Relaxed surfaces of TiZn7Fe40 (Cm)

Miller indices refer to the conventional cell with roughly a = 8.2 Å, b = 5.8 Å, c = 24.5 Å, beta = 90.2°. A slab's termination, or an adsorbate's site, needn't be the most stable one. Unless it was free, the lattice is the bulk crystal's, which may come from another functional.

A (001) slab (40 Fe, 1 Ti and 7 Zn atoms, net moment 92 μB), relaxed in RPBE with the first 32 atoms held:
48
Lattice="5.06 0 0 1.7071 4.7633 0 0 0 37.0385" pbc="T T F"
Fe 0.042 0.03 11.478
Fe 2.568 0.035 11.484
Fe 0.9 2.406 11.484
Fe 3.426 2.411 11.487
Fe 1.737 1.223 13.495
Fe 4.268 1.218 13.501
Fe 2.587 3.607 13.501
Fe 5.118 3.603 13.491
Fe 0.045 0.032 15.493
Fe 2.575 0.032 15.494
Fe 0.899 2.414 15.494
Fe 3.429 2.413 15.495
Fe 1.737 1.223 17.483
Fe 4.267 1.223 17.484
Fe 2.591 3.604 17.484
Fe 5.121 3.605 17.483
Fe 0.046 0.032 19.466
Fe 2.576 0.032 19.468
Fe 0.899 2.414 19.468
Fe 3.43 2.414 19.466
Fe 1.737 1.223 21.457
Fe 4.267 1.224 21.455
Fe 2.592 3.604 21.455
Fe 5.122 3.605 21.457
Fe 0.047 0.033 23.45
Fe 2.577 0.031 23.451
Fe 0.898 2.416 23.451
Fe 3.429 2.414 23.454
Fe 1.738 1.223 25.468
Fe 4.269 1.222 25.473
Fe 2.59 3.606 25.473
Fe 5.122 3.605 25.476
Zn 3.024 2.128 7.238
Zn 5.557 2.345 7.208
Zn 4.082 4.44 7.208
Ti 6.63 4.667 7.628
Fe 1.68 1.182 9.437
Fe 4.231 1.257 9.47
Fe 2.611 3.559 9.47
Fe 5.136 3.615 9.519
Fe 0.046 0.032 27.464
Fe 2.575 0.034 27.466
Fe 0.901 2.413 27.466
Fe 3.43 2.415 27.46
Zn 1.733 1.22 29.635
Zn 4.263 1.224 29.62
Zn 2.591 3.6 29.62
Zn 5.12 3.604 29.629

A (001) slab with O added as an adsorbate (40 Fe, 1 O, 1 Ti and 7 Zn atoms, net moment 91.5 μB), relaxed in RPBE with the first 40 atoms held:
49
Lattice="5.06 0 0 1.7071 4.7633 0 0 0 37.0385" pbc="T T F"
Zn 1.733 1.22 6.154
Zn 4.263 1.224 6.169
Zn 2.591 3.6 6.169
Zn 5.12 3.604 6.16
Fe 0.046 0.032 8.325
Fe 2.575 0.034 8.323
Fe 0.901 2.413 8.323
Fe 3.43 2.415 8.328
Fe 1.738 1.223 10.32
Fe 4.269 1.222 10.316
Fe 2.59 3.606 10.316
Fe 5.122 3.605 10.313
Fe 0.047 0.033 12.339
Fe 2.577 0.031 12.337
Fe 0.898 2.416 12.337
Fe 3.429 2.414 12.334
Fe 1.737 1.223 14.331
Fe 4.267 1.224 14.333
Fe 2.592 3.604 14.333
Fe 5.122 3.605 14.331
Fe 0.046 0.032 16.322
Fe 2.576 0.032 16.32
Fe 0.899 2.414 16.32
Fe 3.43 2.414 16.322
Fe 1.737 1.223 18.306
Fe 4.267 1.223 18.305
Fe 2.591 3.604 18.305
Fe 5.121 3.605 18.305
Fe 0.045 0.032 20.296
Fe 2.575 0.032 20.294
Fe 0.899 2.414 20.294
Fe 3.429 2.413 20.293
Fe 1.737 1.223 22.294
Fe 4.268 1.218 22.288
Fe 2.587 3.607 22.288
Fe 5.118 3.603 22.297
Fe 0.042 0.03 24.31
Fe 2.568 0.035 24.304
Fe 0.9 2.406 24.304
Fe 3.426 2.411 24.302
Fe 1.726 1.215 26.348
Fe 4.271 1.218 26.273
Fe 2.588 3.609 26.273
Fe 5.112 3.598 26.362
Zn 3.356 2.362 28.295
Ti 0.095 0.067 28.356
Zn 5.916 2.585 29.161
Zn 4.43 4.697 29.161
O 1.01 0.711 29.805

A (001) slab (40 Fe, 1 Ti and 7 Zn atoms, net moment 90.2 μB), relaxed in RPBE with the first 40 atoms held:
48
Lattice="5.06 0 0 1.7071 4.7633 0 0 0 37.0385" pbc="T T F"
Zn 1.733 1.22 6.154
Zn 4.263 1.224 6.169
Zn 2.591 3.6 6.169
Zn 5.12 3.604 6.16
Fe 0.046 0.032 8.325
Fe 2.575 0.034 8.323
Fe 0.901 2.413 8.323
Fe 3.43 2.415 8.328
Fe 1.738 1.223 10.32
Fe 4.269 1.222 10.316
Fe 2.59 3.606 10.316
Fe 5.122 3.605 10.313
Fe 0.047 0.033 12.339
Fe 2.577 0.031 12.337
Fe 0.898 2.416 12.337
Fe 3.429 2.414 12.334
Fe 1.737 1.223 14.331
Fe 4.267 1.224 14.333
Fe 2.592 3.604 14.333
Fe 5.122 3.605 14.331
Fe 0.046 0.032 16.322
Fe 2.576 0.032 16.32
Fe 0.899 2.414 16.32
Fe 3.43 2.414 16.322
Fe 1.737 1.223 18.306
Fe 4.267 1.223 18.305
Fe 2.591 3.604 18.305
Fe 5.121 3.605 18.305
Fe 0.045 0.032 20.296
Fe 2.575 0.032 20.294
Fe 0.899 2.414 20.294
Fe 3.429 2.413 20.293
Fe 1.737 1.223 22.294
Fe 4.268 1.218 22.288
Fe 2.587 3.607 22.288
Fe 5.118 3.603 22.297
Fe 0.042 0.03 24.31
Fe 2.568 0.035 24.304
Fe 0.9 2.406 24.304
Fe 3.426 2.411 24.302
Fe 4.232 1.254 26.317
Fe 2.608 3.561 26.317
Fe 5.135 3.615 26.266
Fe 1.682 1.184 26.35
Ti 6.634 4.67 28.164
Zn 3.019 2.125 28.544
Zn 5.553 2.35 28.563
Zn 4.085 4.435 28.563
